Relaxed point defects in Zr2HfN2 (C2/m)

Each is one defect in a periodic cell, named by the atoms that it adds and removes. Nearby atoms may have rearranged, and its site needn't be the most stable one. Unless it was free, the lattice is the bulk crystal's, which may come from another functional.

One N vacancy (Hf12N23Zr24), relaxed in r2SCAN:
59
Lattice="-2.8936 6.9575 -6.0357 -5.7871 0 -12.0713 -10.2677 0 -0.0129" pbc="T T T"
Hf -11.227 4.638 -15.633
Hf -8.358 4.652 -14.57
N -15.51 2.336 -13.617
N -10.363 4.632 -13.608
Zr -10.442 2.318 -13.528
Zr -15.558 4.632 -13.532
N -12.466 2.314 -12.605
Zr -7.275 2.301 -12.561
Zr -12.431 4.627 -12.568
N -7.333 4.633 -12.597
Zr -9.412 0 -11.58
Zr -14.535 2.349 -11.596
N -14.519 4.642 -11.557
Zr -9.415 4.64 -11.602
N -9.381 2.326 -11.549
Zr -6.272 0 -10.592
Zr -11.434 2.304 -10.619
N -11.459 4.627 -10.556
Zr -6.281 4.637 -10.614
N -11.463 0 -10.541
N -6.347 2.33 -10.544
Hf -13.478 0 -9.564
Hf -8.333 2.32 -9.597
Hf -13.461 4.628 -9.608
Hf -10.623 0 -8.513
Hf -5.465 2.305 -8.534
Hf -10.621 4.661 -8.513
N -12.621 0 -7.564
N -7.47 2.326 -7.572
N -12.616 4.622 -7.581
Zr -7.536 0 -7.506
Zr -12.664 2.325 -7.496
Zr -7.548 4.639 -7.493
N -9.567 0 -6.568
N -4.439 2.325 -6.562
N -9.572 4.643 -6.57
Zr -4.409 0 -6.507
Zr -9.538 2.33 -6.532
Zr -4.382 4.657 -6.525
Zr -11.646 0 -5.557
Zr -6.522 2.317 -5.566
Zr -11.641 4.608 -5.56
N -6.486 0 -5.518
N -11.626 2.315 -5.521
N -6.488 4.632 -5.514
Zr -8.525 0 -4.59
Zr -3.387 2.321 -4.578
Zr -8.54 4.654 -4.583
N -3.434 0 -4.501
N -8.565 2.331 -4.52
N -3.453 4.627 -4.509
Hf -5.441 0 -3.565
Hf -10.568 2.33 -3.572
Hf -2.594 0 -2.48
Hf -7.727 2.297 -2.477
Zr -9.824 0 -1.576
N -4.578 0 -1.525
Zr -6.618 0 -0.517
N -1.573 0 -0.519
